Relaxed structures from a DFT study of P on Si's site next to Sn on Si's site in SiO2 (P3221)

They can include metastable forms, forms that only their symmetry keeps from distorting, and reference structures, such as a clean host or a free molecule. Many lattices were held, and may come from another functional. Learned potentials proposed many of the starting structures, and made any amorphous part.

A supercell with the defect (48 O, 1 P, 22 Si and 1 Sn atoms, charge +1), relaxed in r2SCAN:
72
Lattice="0 -8.5203 -5.416 0 8.5203 -5.416 9.8384 0 -5.416" pbc="T T T"
O 8.063 0.687 -13.799
O 6.258 -1.137 -13.304
O 8.682 3.211 -13.325
Si 9.668 4.33 -12.68
Si 9.689 -4.28 -12.611
Si 7.177 0.001 -12.628
O 8.718 -3.162 -11.963
O 6.249 1.135 -11.957
O 8.765 5.479 -11.977
O 3.234 -0.635 -11.496
O 8.147 -0.636 -11.513
O 5.67 3.659 -11.499
Si 3.733 -2.028 -10.865
Si 8.676 -1.998 -10.836
Si 6.233 2.302 -10.838
Si 8.738 6.474 -10.692
O 5.264 -1.894 -10.373
O 7.712 2.609 -10.261
O 7.55 -5.963 -10.206
O 2.732 2.461 -10.119
O 0.196 1.774 -9.714
O 2.838 -2.509 -9.611
O 7.69 -2.462 -9.62
O 5.269 1.813 -9.627
O 7.735 5.896 -9.557
Si 6.153 -2.385 -9.118
Si 8.739 2.074 -9.128
Si 8.625 -6.478 -9.009
Si 3.786 1.96 -9.005
Si 6.253 6.201 -8.987
Si 1.381 -2.303 -8.946
O 8.264 0.605 -8.658
O 5.647 -3.8 -8.513
O 3.325 0.544 -8.393
O 0.829 -3.684 -8.332
O 5.707 4.845 -8.286
O 5.955 -1.339 -7.895
O 8.763 3.083 -7.858
O 3.728 -5.403 -7.816
O 1.443 -1.187 -7.782
O 3.849 3.034 -7.788
Si 4.73 -4.264 -7.251
Sn 7.191 -0.054 -7.231
Si 2.386 -0.019 -7.199
Si 4.69 4.256 -7.195
O 1.378 -7.375 -6.572
O 3.833 -3.081 -6.633
O 1.448 1.167 -6.63
O 3.69 5.354 -6.605
O 6.062 1.381 -6.476
O 0.817 3.683 -6.163
O 0.782 -4.878 -6.02
O 3.333 -0.577 -6.008
O 5.619 3.719 -5.892
O 8.219 -0.576 -5.713
Si 1.363 2.321 -5.507
Si 1.29 -6.269 -5.397
Si 3.806 -2.008 -5.422
P 6.123 2.381 -5.329
O 5.289 -1.863 -4.79
O 0.312 -1.726 -4.828
O 2.831 2.551 -4.849
O 0.38 6.691 -4.7
O 2.782 -2.493 -4.268
O 0.378 1.886 -4.312
O 5.246 1.882 -4.168
Si 1.308 -2.231 -3.661
Si 3.688 2.045 -3.588
O 0.737 -3.603 -3.04
O 3.232 0.627 -3.001
O 1.359 -1.123 -2.483
Si 2.3 0.001 -1.82

A supercell with the defect (48 O, 1 P, 22 Si and 1 Sn atoms, charge +1), relaxed in HSE06:
72
Lattice="0 -8.5203 -5.416 0 8.5203 -5.416 9.8384 0 -5.416" pbc="T T T"
O 8.069 0.696 -13.792
O 6.272 -1.129 -13.313
O 8.695 3.216 -13.334
Si 9.677 4.328 -12.681
Si 9.695 -4.28 -12.611
Si 7.187 0.001 -12.629
O 8.729 -3.168 -11.956
O 8.775 5.464 -11.968
O 6.262 1.125 -11.949
O 3.239 -0.647 -11.506
O 8.156 -0.645 -11.524
O 5.669 3.644 -11.512
Si 3.731 -2.034 -10.864
Si 8.676 -2.002 -10.837
Si 6.226 2.294 -10.84
Si 8.734 6.462 -10.692
O 5.253 -1.893 -10.361
O 7.542 -5.963 -10.193
O 7.694 2.61 -10.25
O 2.717 2.463 -10.106
O 0.186 1.769 -9.724
O 2.824 -2.505 -9.62
O 7.682 -2.461 -9.633
O 5.251 1.807 -9.643
O 7.721 5.891 -9.57
Si 6.154 -2.379 -9.118
Si 8.73 2.084 -9.128
Si 8.626 -6.475 -9.01
Si 3.78 1.964 -9.005
Si 6.25 6.207 -8.988
Si 1.377 -2.298 -8.945
O 8.261 0.625 -8.638
O 5.653 -3.788 -8.506
O 3.322 0.556 -8.383
O 0.838 -3.675 -8.319
O 5.708 4.858 -8.278
O 5.976 -1.327 -7.904
O 8.767 3.099 -7.868
O 3.732 -5.389 -7.828
O 1.446 -1.179 -7.79
O 3.863 3.04 -7.797
Si 4.736 -4.262 -7.254
Sn 7.199 -0.054 -7.229
Si 2.386 -0.019 -7.197
Si 4.698 4.255 -7.195
O 1.389 -7.386 -6.562
O 3.846 -3.084 -6.626
O 1.448 1.157 -6.619
O 3.699 5.342 -6.593
O 6.078 1.366 -6.462
O 0.826 3.672 -6.175
O 0.782 -4.892 -6.028
O 3.331 -0.586 -6.015
O 5.628 3.708 -5.903
O 8.219 -0.596 -5.727
Si 1.356 2.314 -5.506
Si 1.287 -6.276 -5.396
Si 3.803 -2.01 -5.422
P 6.123 2.375 -5.327
O 5.276 -1.858 -4.778
O 0.303 -1.726 -4.82
O 2.816 2.545 -4.84
O 0.365 6.686 -4.687
O 2.772 -2.494 -4.279
O 0.359 1.889 -4.324
O 5.234 1.887 -4.176
Si 1.307 -2.225 -3.663
Si 3.685 2.052 -3.587
O 0.742 -3.59 -3.031
O 3.239 0.64 -2.989
O 1.37 -1.112 -2.496
Si 2.308 0.001 -1.82

A supercell with the defect (48 O, 1 P, 22 Si and 1 Sn atoms, charge +1), relaxed in PBEsol:
72
Lattice="0 -8.5203 -5.416 0 8.5203 -5.416 9.8384 0 -5.416" pbc="T T T"
O 8.063 0.664 -13.816
O 6.241 -1.15 -13.286
O 8.662 3.202 -13.309
Si 9.658 4.332 -12.68
Si 9.676 -4.28 -12.611
Si 7.169 0.002 -12.627
O 8.697 -3.15 -11.976
O 6.232 1.151 -11.976
O 8.748 5.5 -11.998
O 3.233 -0.612 -11.477
O 8.146 -0.612 -11.495
O 5.667 3.681 -11.476
Si 3.739 -2.02 -10.861
Si 8.679 -1.989 -10.832
Si 6.236 2.307 -10.835
Si 8.743 6.486 -10.696
O 5.282 -1.88 -10.381
O 7.73 2.616 -10.272
O 7.569 -5.961 -10.224
O 2.753 2.474 -10.141
O 0.217 1.765 -9.698
O 2.855 -2.518 -9.594
O 7.708 -2.464 -9.598
O 5.288 1.799 -9.61
O 7.754 5.89 -9.546
Si 6.158 -2.386 -9.111
Si 8.741 2.063 -9.123
Si 8.63 -6.486 -9.009
Si 3.788 1.954 -9.007
Si 6.258 6.196 -8.991
Si 1.382 -2.308 -8.947
O 8.266 0.576 -8.677
O 5.648 -3.815 -8.521
O 0.816 -3.703 -8.354
O 3.314 0.526 -8.412
O 5.708 4.823 -8.307
O 5.939 -1.346 -7.873
O 3.72 -5.417 -7.799
O 1.423 -1.2 -7.763
O 3.83 3.024 -7.776
O 8.743 3.065 -7.836
Si 4.724 -4.263 -7.248
Sn 7.193 -0.06 -7.233
Si 2.374 -0.017 -7.199
Si 4.685 4.255 -7.199
O 1.361 -7.361 -6.592
O 3.813 -3.071 -6.647
O 1.428 1.181 -6.646
O 3.681 5.367 -6.617
O 6.05 1.385 -6.502
O 0.808 3.706 -6.14
O 0.778 -4.853 -6.004
O 3.328 -0.556 -5.994
O 5.619 3.733 -5.885
O 8.221 -0.547 -5.697
Si 1.364 2.329 -5.503
Si 1.295 -6.259 -5.4
Si 3.809 -2 -5.423
P 6.128 2.378 -5.336
O 2.847 2.563 -4.863
O 5.308 -1.85 -4.809
O 0.332 -1.717 -4.844
O 0.401 6.707 -4.721
O 0.397 1.874 -4.29
O 2.803 -2.5 -4.249
O 5.261 1.867 -4.16
Si 1.313 -2.239 -3.66
Si 3.692 2.037 -3.59
O 0.735 -3.626 -3.057
O 3.23 0.606 -3.019
O 1.342 -1.138 -2.463
Si 2.292 0.001 -1.819

A supercell with the defect (48 O, 1 P, 22 Si and 1 Sn atoms, charge +1), relaxed in RPBE:
72
Lattice="0 -8.5203 -5.416 0 8.5203 -5.416 9.8384 0 -5.416" pbc="T T T"
O 8.074 0.646 -13.822
O 6.223 -1.151 -13.28
O 8.653 3.19 -13.295
Si 9.651 4.332 -12.677
Si 9.664 -4.282 -12.609
Si 7.163 0.003 -12.627
O 8.677 -3.146 -11.985
O 6.218 1.161 -11.988
O 8.727 5.508 -12.013
O 3.231 -0.595 -11.461
O 8.144 -0.6 -11.484
O 5.662 3.696 -11.452
Si 3.741 -2.014 -10.858
Si 8.68 -1.986 -10.831
Si 6.241 2.31 -10.831
Si 8.75 6.492 -10.7
O 5.293 -1.874 -10.389
O 7.746 2.619 -10.283
O 7.593 -5.959 -10.241
O 2.778 2.487 -10.17
O 0.246 1.756 -9.675
O 2.87 -2.526 -9.58
O 7.718 -2.473 -9.584
O 5.305 1.782 -9.594
O 7.763 5.894 -9.542
Si 6.158 -2.391 -9.108
Si 8.75 2.057 -9.123
Si 8.643 -6.496 -9.006
Si 3.791 1.951 -9.013
Si 6.256 6.201 -8.998
Si 1.383 -2.316 -8.948
O 8.286 0.555 -8.695
O 5.65 -3.826 -8.514
O 0.813 -3.719 -8.361
O 3.296 0.52 -8.427
O 5.704 4.815 -8.327
O 5.92 -1.345 -7.872
O 3.71 -5.429 -7.787
O 1.391 -1.2 -7.763
O 3.812 3.027 -7.778
O 8.725 3.052 -7.823
Si 4.716 -4.265 -7.238
Sn 7.199 -0.063 -7.238
Si 2.35 -0.012 -7.204
Si 4.678 4.26 -7.207
O 1.4 1.194 -6.657
O 1.344 -7.353 -6.605
O 3.79 -3.071 -6.646
O 3.67 5.378 -6.627
O 6.033 1.388 -6.511
O 0.807 3.729 -6.12
O 0.771 -4.84 -5.989
O 3.309 -0.543 -5.991
O 5.626 3.748 -5.884
O 8.245 -0.527 -5.69
Si 1.368 2.339 -5.5
Si 1.302 -6.254 -5.402
Si 3.805 -1.99 -5.423
P 6.136 2.382 -5.339
O 0.343 -1.715 -4.853
O 2.865 2.566 -4.872
O 5.317 -1.828 -4.826
O 0.42 6.7 -4.744
O 0.42 1.874 -4.27
O 2.817 -2.504 -4.231
O 5.281 1.859 -4.146
Si 1.314 -2.245 -3.656
Si 3.699 2.029 -3.588
O 0.738 -3.644 -3.064
O 3.233 0.587 -3.028
O 1.325 -1.146 -2.449
Si 2.285 0 -1.818
